Relaxed structures: P42/mnm ZnF2(101) on P21/c Bi2O3(010)

3 cells of ZnF2(101) on 2 of Bi2O3(010), with [10-1] along [100]; the film is strained by +4.2% and −2.2% in the plane and −0.9% along its normal. The learned potential PET-MAD placed the film on the substrate, for up to three pairs of terminations. DFT then relaxed up to 6 Å on each side of the interface, with the rest of the substrate held and the rest of the film rigid, and the same atoms of each slab alone.

The interface (40 Bi, 84 F, 60 O and 42 Zn atoms), relaxed in r2SCAN+rVV10:
226
Lattice="5.8694 0 0 -0.1272 13.7384 0 0 0 51.2" pbc="T T F"
O 0.53 4.808 6.795
O 3.401 11.677 6.795
Bi 2.363 5.796 6.859
Bi 5.234 12.665 6.859
O 3.383 4.24 7.853
O 0.385 11.11 7.853
Bi 3.431 1.818 7.989
Bi 0.433 8.687 7.989
O 1.498 0.028 8.136
O 4.369 6.897 8.136
Bi 5.336 4.848 8.625
O 1.583 6.756 8.604
Bi 2.338 11.717 8.625
O 4.454 13.625 8.604
O 5.311 2.51 8.744
O 2.313 9.379 8.744
Bi 0.515 0.858 9.806
Bi 3.387 7.727 9.806
O 2.507 2.023 9.862
O 5.378 8.892 9.862
O 3.863 5.469 10.815
O 0.864 12.339 10.815
Bi 1.961 4.389 10.91
Bi 4.832 11.258 10.91
Bi 3.814 1.535 12.027
O 0.961 6.01 12.012
Bi 0.816 8.404 12.027
O 3.832 12.88 12.012
O 0.051 3.356 12.14
O 2.922 10.225 12.14
O 2.82 3.513 12.654
O 5.691 10.383 12.654
O 1.91 0.859 12.782
Bi 4.927 5.334 12.767
O 4.781 7.728 12.782
Bi 1.928 12.204 12.767
Bi 0.916 2.506 13.904
Bi 3.787 9.376 13.904
O 4.839 1.423 14.017
O 1.841 8.292 14.017
O 0.405 4.857 14.806
O 3.276 11.726 14.806
Bi 2.351 5.941 14.919
Bi 5.222 12.81 14.919
O 3.346 4.294 16.041
O 0.347 11.163 16.041
Bi 3.491 1.9 16.056
Bi 0.493 8.769 16.056
O 1.384 0.079 16.169
O 4.255 6.948 16.169
O 1.487 6.79 16.683
O 4.358 13.66 16.683
O 5.395 2.576 16.811
Bi 5.249 4.97 16.796
O 2.396 9.445 16.811
Bi 2.251 11.839 16.796
Bi 0.52 0.928 17.933
Bi 3.391 7.798 17.933
O 2.466 2.012 18.046
O 5.337 8.881 18.046
O 3.901 5.447 18.834
O 0.903 12.316 18.834
Bi 1.955 4.363 18.947
Bi 4.827 11.232 18.947
Bi 3.814 1.535 20.084
O 0.961 6.01 20.07
Bi 0.816 8.404 20.084
O 3.832 12.88 20.07
O 0.051 3.356 20.197
O 2.922 10.225 20.197
O 2.82 3.513 20.712
O 5.691 10.383 20.712
O 1.893 0.86 20.803
Bi 4.936 5.327 20.804
O 4.77 7.721 20.8
Bi 1.933 12.191 20.797
Bi 0.906 2.495 21.956
Bi 3.774 9.345 21.951
O 4.749 1.505 22.11
O 1.81 8.332 22.079
O 0.51 4.836 22.888
O 3.307 11.651 22.878
Bi 5.268 12.787 22.885
Bi 2.441 5.96 22.954
O 3.542 4.3 23.96
O 0.429 11.212 24.013
O 1.311 0.072 24.072
Bi 3.493 1.942 24.155
O 4.288 6.967 24.206
Bi 0.474 8.848 24.217
O 4.29 13.648 24.555
O 1.531 6.841 24.652
O 5.485 2.5 24.803
Bi 5.391 5.023 24.81
Bi 2.355 11.907 24.772
O 2.413 9.516 24.907
Bi 0.393 0.849 25.852
Bi 3.323 7.828 25.925
O 2.425 1.486 26.224
O 5.375 8.729 26.208
F 3.831 5.522 26.767
F 1.146 4.008 27.036
F 4.293 11.629 27.352
F 1.399 11.897 27.432
F 4.688 2.296 27.504
F 1.28 6.917 27.54
Zn 2.954 1.43 28.034
Zn 2.341 5.343 27.989
Zn 0 8.375 28.003
Zn 5.559 3.777 28.308
Zn 2.822 10.798 28.299
Zn 5.663 12.673 28.277
F 3.941 9.245 28.824
F 4.06 0.001 28.934
F 1.039 0.481 28.876
F 1.159 9.7 28.91
F 3.872 4.561 29.047
F 0.935 4.889 29.327
F 2.604 2.333 29.798
F 5.564 7.462 29.806
F 2.631 6.889 29.924
F 5.437 11.845 30.043
F 5.484 2.718 30.065
F 2.521 11.573 30.085
Zn 1.002 1.439 30.706
Zn 3.864 8.223 30.657
Zn 3.875 3.734 30.83
Zn 0.998 6.155 30.783
Zn 0.895 10.5 30.787
Zn 3.814 12.94 30.796
F 2.28 0.121 31.549
F 5.139 5.162 31.532
F 2.187 9.173 31.507
F 5.094 9.613 31.532
F 5.238 0.485 31.553
F 2.24 4.651 31.588
F 0.899 2.332 32.563
F 3.821 2.817 32.569
F 0.857 6.911 32.563
F 3.779 7.397 32.569
F 0.814 11.491 32.563
F 3.737 11.976 32.569
Zn 5.081 1.431 33.337
Zn 2.123 3.721 33.338
Zn 5.039 6.01 33.337
Zn 2.081 8.3 33.338
Zn 4.996 10.59 33.337
Zn 2.038 12.88 33.338
F 0.469 0.044 34.108
F 3.396 0.525 34.115
F 0.426 4.623 34.108
F 3.353 5.105 34.115
F 0.384 9.203 34.108
F 3.311 9.684 34.115
F 4.954 2.332 35.142
F 2.007 2.817 35.149
F 4.912 6.911 35.142
F 1.965 7.397 35.149
F 4.87 11.491 35.142
F 1.923 11.976 35.149
Zn 3.267 1.431 35.917
Zn 0.309 3.721 35.917
Zn 3.225 6.01 35.917
Zn 0.267 8.3 35.917
Zn 3.182 10.59 35.917
Zn 0.224 12.88 35.917
F 4.524 0.044 36.688
F 1.582 0.525 36.694
F 4.482 4.623 36.688
F 1.54 5.105 36.694
F 4.439 9.203 36.688
F 1.497 9.684 36.694
F 3.14 2.332 37.722
F 0.193 2.817 37.728
F 3.098 6.911 37.722
F 0.151 7.397 37.728
F 3.056 11.491 37.722
F 0.109 11.976 37.728
Zn 1.453 1.431 38.497
Zn 4.364 3.721 38.497
Zn 1.411 6.01 38.497
Zn 4.322 8.3 38.497
Zn 1.368 10.59 38.497
Zn 4.28 12.88 38.497
F 2.71 0.044 39.267
F 5.637 0.525 39.274
F 2.668 4.623 39.267
F 5.595 5.105 39.274
F 2.625 9.203 39.267
F 5.552 9.684 39.274
F 1.339 2.353 40.291
F 4.266 2.804 40.299
F 1.297 6.932 40.291
F 4.224 7.384 40.299
F 1.255 11.512 40.291
F 4.181 11.963 40.299
Zn 5.555 1.48 41.082
Zn 2.6 3.686 41.086
Zn 5.513 6.06 41.082
Zn 2.558 8.266 41.086
Zn 5.471 10.639 41.082
Zn 2.515 12.845 41.086
F 0.968 0.079 41.77
F 3.901 0.512 41.776
F 0.925 4.658 41.77
F 3.859 5.091 41.776
F 0.883 9.238 41.77
F 3.816 9.671 41.776
F 5.428 2.393 42.92
F 2.491 2.783 42.921
F 5.386 6.972 42.92
F 2.449 7.362 42.921
F 5.343 11.552 42.92
F 2.406 11.942 42.921
Zn 3.661 1.283 43.599
Zn 0.691 3.913 43.601
Zn 3.619 5.862 43.599
Zn 0.649 8.493 43.601
Zn 3.576 10.442 43.599
Zn 0.607 13.072 43.601
F 5.017 0.141 44.384
F 2.089 0.458 44.391
F 4.975 4.721 44.384
F 2.046 5.037 44.391
F 4.932 9.3 44.384
F 2.004 9.617 44.391

The strained slab of P42/mnm ZnF2(101) alone (84 F and 42 Zn atoms), relaxed in r2SCAN+rVV10:
126
Lattice="5.8694 0 0 -0.1272 13.7384 0 0 0 30.24" pbc="T T F"
F 4.435 2.399 6.647
F 4.392 6.981 6.648
F 4.349 11.56 6.645
F 1.508 2.718 6.658
F 1.465 7.298 6.66
F 1.422 11.875 6.659
Zn 2.862 1.575 7.442
Zn 5.789 3.521 7.438
Zn 2.821 6.155 7.442
Zn 5.747 8.103 7.44
Zn 2.779 10.734 7.441
Zn 5.702 12.683 7.439
F 4.027 0.075 8.123
F 1.09 0.464 8.118
F 3.987 4.654 8.122
F 1.048 5.043 8.117
F 3.943 9.235 8.123
F 1.006 9.626 8.117
F 2.618 2.344 9.267
F 5.551 2.777 9.269
F 2.576 6.924 9.265
F 5.509 7.359 9.271
F 2.533 11.502 9.265
F 5.465 11.937 9.27
Zn 0.963 1.374 9.957
Zn 3.877 3.751 9.955
Zn 0.922 5.955 9.956
Zn 3.833 8.329 9.954
Zn 0.879 10.534 9.957
Zn 3.79 12.909 9.955
F 2.252 0.052 10.741
F 5.178 0.503 10.749
F 2.209 4.631 10.739
F 5.138 5.083 10.749
F 2.168 9.211 10.739
F 5.094 9.661 10.747
F 0.885 2.329 11.767
F 3.807 2.814 11.773
F 0.842 6.908 11.767
F 3.765 7.393 11.773
F 0.8 11.488 11.767
F 3.722 11.973 11.773
Zn 5.067 1.427 12.542
Zn 2.109 3.718 12.542
Zn 5.024 6.007 12.542
Zn 2.067 8.297 12.542
Zn 4.982 10.586 12.542
Zn 2.024 12.877 12.542
F 0.455 0.041 13.312
F 3.382 0.522 13.319
F 0.412 4.62 13.312
F 3.339 5.102 13.319
F 0.37 9.199 13.312
F 3.297 9.681 13.319
F 4.94 2.329 14.346
F 4.898 6.908 14.346
F 4.855 11.488 14.346
F 1.993 2.814 14.353
F 1.951 7.393 14.353
F 1.908 11.973 14.353
Zn 3.253 1.427 15.121
Zn 0.295 3.718 15.121
Zn 3.21 6.007 15.121
Zn 0.253 8.297 15.121
Zn 3.168 10.586 15.121
Zn 0.21 12.877 15.121
F 4.51 0.041 15.892
F 1.568 0.522 15.898
F 4.468 4.62 15.892
F 1.525 5.102 15.898
F 4.425 9.199 15.892
F 1.483 9.681 15.898
F 3.126 2.329 16.926
F 0.179 2.814 16.932
F 3.084 6.908 16.926
F 0.137 7.393 16.932
F 3.041 11.488 16.926
F 0.094 11.973 16.932
Zn 1.439 1.427 17.701
Zn 4.35 3.718 17.701
Zn 1.396 6.007 17.701
Zn 4.308 8.297 17.701
Zn 1.354 10.586 17.701
Zn 4.266 12.877 17.701
F 2.696 0.041 18.471
F 5.623 0.522 18.478
F 2.654 4.62 18.471
F 5.581 5.102 18.478
F 2.611 9.199 18.471
F 5.538 9.681 18.478
F 1.325 2.35 19.495
F 4.252 2.801 19.503
F 1.283 6.929 19.495
F 4.209 7.381 19.503
F 1.241 11.509 19.495
F 4.167 11.96 19.503
Zn 5.541 1.477 20.286
Zn 2.586 3.683 20.29
Zn 5.499 6.057 20.286
Zn 2.544 8.263 20.29
Zn 5.456 10.636 20.286
Zn 2.501 12.842 20.29
F 0.953 0.076 20.974
F 3.887 0.509 20.98
F 0.911 4.655 20.974
F 3.845 5.088 20.98
F 0.869 9.235 20.974
F 3.802 9.668 20.98
F 5.414 2.389 22.124
F 2.477 2.78 22.125
F 5.371 6.969 22.124
F 2.435 7.359 22.125
F 5.329 11.548 22.124
F 2.392 11.938 22.125
Zn 3.647 1.28 22.803
Zn 0.677 3.91 22.805
Zn 3.605 5.859 22.803
Zn 0.635 8.49 22.805
Zn 3.562 10.438 22.803
Zn 0.593 13.069 22.805
F 5.003 0.138 23.588
F 2.075 0.455 23.595
F 4.96 4.718 23.588
F 2.032 5.034 23.595
F 4.918 9.297 23.588
F 1.99 9.614 23.595
